Relaxed crystal structures

In3GaS6 (I41/amd), relaxed in r2SCAN+rVV10:
{"group": "I4_1/amd", "origin": 2, "cell": {"a": 7.487, "c": 31.986}, "sites": [["Ga", "8e", 0, 0.25, 0.205], ["In", "8c", 0, 0, 0], ["In", "16h", 0, 0.986, 0.3314], ["S", "16h", 0, 0.0065, 0.2485], ["S", "16h", 0, 0.0069, 0.0782], ["S", "16h", 0, 0.0085, 0.4142]]}

Sc3IrS6 (Fdd2), relaxed in r2SCAN+rVV10:
{"group": "Fdd2", "cell": {"a": 10.228, "b": 7.323, "c": 21.214}, "sites": [["Sc", "8a", 0, 0, 0], ["Ir", "8a", 0, 0, 0.1652], ["Sc", "8a", 0, 0, 0.3347], ["Sc", "8a", 0, 0, 0.5044], ["S", "16b", 0.0012, 0.2421, 0.085], ["S", "16b", -0.0005, 0.2347, 0.2439], ["S", "16b", 0.0126, 0.2465, 0.4174]]}

Sc3RhS6 (Fdd2), relaxed in r2SCAN+rVV10:
{"group": "Fdd2", "cell": {"a": 10.236, "b": 7.319, "c": 21.297}, "sites": [["Sc", "8a", 0, 0, 0], ["Rh", "8a", 0, 0, 0.167], ["Sc", "8a", 0, 0, 0.3353], ["Sc", "8a", 0, 0, 0.505], ["S", "16b", 0.0004, 0.2412, 0.0853], ["S", "16b", -0.0006, 0.2345, 0.2449], ["S", "16b", 0.0131, 0.2458, 0.4185]]}

Lu3RhS6 (Fdd2), relaxed in r2SCAN+rVV10:
{"group": "Fdd2", "cell": {"a": 10.567, "b": 7.604, "c": 21.818}, "sites": [["Lu", "8a", 0, 0, 0], ["Rh", "8a", 0, 0, 0.1682], ["Lu", "8a", 0, 0, 0.3372], ["Lu", "8a", 0, 0, 0.5086], ["S", "16b", 0.0016, 0.2376, 0.0881], ["S", "16b", -0.0011, 0.229, 0.244], ["S", "16b", 0.0193, 0.2445, 0.4199]]}

Al3RhS6 (R3), relaxed in rev-vdW-DF2:
{"group": "R3", "cell": {"a": 6.042, "c": 16.237}, "sites": [["Rh", "3a", 0, 0, 0.341], ["Al", "3a", 0, 0, 0.1429], ["Al", "3a", 0, 0, 0.6493], ["Al", "3a", 0, 0, 0.848], ["S", "9b", 0.3005, -0.0051, 0.2456], ["S", "9b", 0.698, 0.0074, 0.7459]]}

Sc3RhS6 (Fdd2), relaxed in r2SCAN+rVV10:
{"group": "Fdd2", "cell": {"a": 10.048, "b": 7.15, "c": 21.945}, "sites": [["Rh", "8a", 0, 0, 0], ["Sc", "8a", 0, 0, 0.1696], ["Sc", "8a", 0, 0, 0.336], ["Sc", "8a", 0, 0, 0.5012], ["S", "16b", 0.0029, 0.2325, 0.0785], ["S", "16b", 0.0081, 0.2471, 0.252], ["S", "16b", -0.0031, 0.2526, 0.4207]]}

Sc3RhS6 (C2/c), relaxed in r2SCAN+D4:
{"group": "C2/c", "cell": {"a": 7.316, "b": 21.2, "c": 6.297, "beta": 125.42}, "sites": [["Sc", "4e", 0, 0.6291, 0.25], ["Rh", "4e", 0, 0.7929, 0.25], ["Sc", "4e", 0, 0.9575, 0.25], ["Sc", "4e", 0, 0.1343, 0.25], ["S", "8f", 0.2557, 0.7143, 0.2811], ["S", "8f", 0.241, 0.8699, 0.2513], ["S", "8f", 0.2395, 0.0466, 0.2461]]}

In3RhS6 (Fdd2), relaxed in rev-vdW-DF2:
{"group": "Fdd2", "cell": {"a": 10.719, "b": 7.449, "c": 22.013}, "sites": [["In", "8a", 0, 0, 0.0015], ["Rh", "8a", 0, 0, 0.1677], ["In", "8a", 0, 0, 0.3305], ["In", "8a", 0, 0, 0.5], ["S", "16b", -0.0079, 0.2338, 0.0877], ["S", "16b", -0.0027, 0.2297, 0.2412], ["S", "16b", 0.0285, 0.2499, 0.4187]]}

In3RhS6 (Fdd2), relaxed in rev-vdW-DF2:
{"group": "Fdd2", "cell": {"a": 10.522, "b": 7.353, "c": 22.412}, "sites": [["Rh", "8a", 0, 0, 0], ["In", "8a", 0, 0, 0.1728], ["In", "8a", 0, 0, 0.3279], ["In", "8a", 0, 0, 0.5002], ["S", "16b", -0.0047, 0.2254, 0.0752], ["S", "16b", 0.0198, 0.2598, 0.25], ["S", "16b", 0.0052, 0.2595, 0.4245]]}

Al3RhS6 (Fdd2), relaxed in r2SCAN+D4:
{"group": "Fdd2", "cell": {"a": 9.882, "b": 6.938, "c": 20.579}, "sites": [["Rh", "8a", 0, 0, 0], ["Al", "8a", 0, 0, 0.1733], ["Al", "8a", 0, 0, 0.3286], ["Al", "8a", 0, 0, 0.5016], ["S", "16b", -0.0113, 0.241, 0.0799], ["S", "16b", 0.007, 0.2466, 0.2507], ["S", "16b", 0.0134, 0.2399, 0.4219]]}

Al3IrS6 (Cc), relaxed in r2SCAN+rVV10:
{"group": "Cc", "cell": {"a": 6.929, "b": 10.119, "c": 10.833, "beta": 108.29}, "sites": [["Ir", "4a", 0, 0.8728, 0], ["Al", "4a", 0.8408, 0.8751, 0.6523], ["Al", "4a", 0.6912, 0.876, 0.344], ["Al", "4a", 0.4917, 0.9019, 0.9947], ["S", "4a", 0.1642, 0.8595, 0.8404], ["S", "4a", 0.679, 0.8885, 0.8405], ["S", "4a", 1.0106, 0.8927, 0.4991], ["S", "4a", 0.5128, 0.8649, 0.4978], ["S", "4a", 0.8161, 0.8929, 0.153], ["S", "4a", 0.3382, 0.857, 0.153]]}

Sc3RhS6 (R3), relaxed in r2SCAN+rVV10:
{"group": "R3", "cell": {"a": 6.302, "c": 17.174}, "sites": [["Rh", "3a", 0, 0, 0.341], ["Sc", "3a", 0, 0, 0.1519], ["Sc", "3a", 0, 0, 0.6566], ["Sc", "3a", 0, 0, 0.8474], ["S", "9b", 0.3042, 0.0066, 0.2548], ["S", "9b", 0.6926, 0.0242, 0.7503]]}

Sc3RhS6 (C2/c), relaxed in r2SCAN+rVV10:
{"group": "C2/c", "cell": {"a": 7.315, "b": 21.192, "c": 6.296, "beta": 125.43}, "sites": [["Sc", "4e", 0, 0.6292, 0.25], ["Rh", "4e", 0, 0.793, 0.25], ["Sc", "4e", 0, 0.9574, 0.25], ["Sc", "4e", 0, 0.1342, 0.25], ["S", "8f", 0.2559, 0.7145, 0.2808], ["S", "8f", 0.2416, 0.8699, 0.2513], ["S", "8f", 0.24, 0.0465, 0.2465]]}

Sc3RhS6 (F222), relaxed in r2SCAN+rVV10:
{"group": "F222", "cell": {"a": 10.246, "b": 7.313, "c": 21.392}, "sites": [["Rh", "8g", 0, 0, 0.0827], ["Sc", "8g", 0, 0, 0.2519], ["Sc", "8h", 0.25, 0.25, 0.3341], ["Sc", "8h", 0.25, 0.25, 0.5031], ["S", "8f", 0, 0.2165, 0], ["S", "8i", 0.25, 0.0036, 0.25], ["S", "16k", 0.001, 0.2388, 0.1654], ["S", "16k", 0.2382, 0.0036, 0.0822]]}
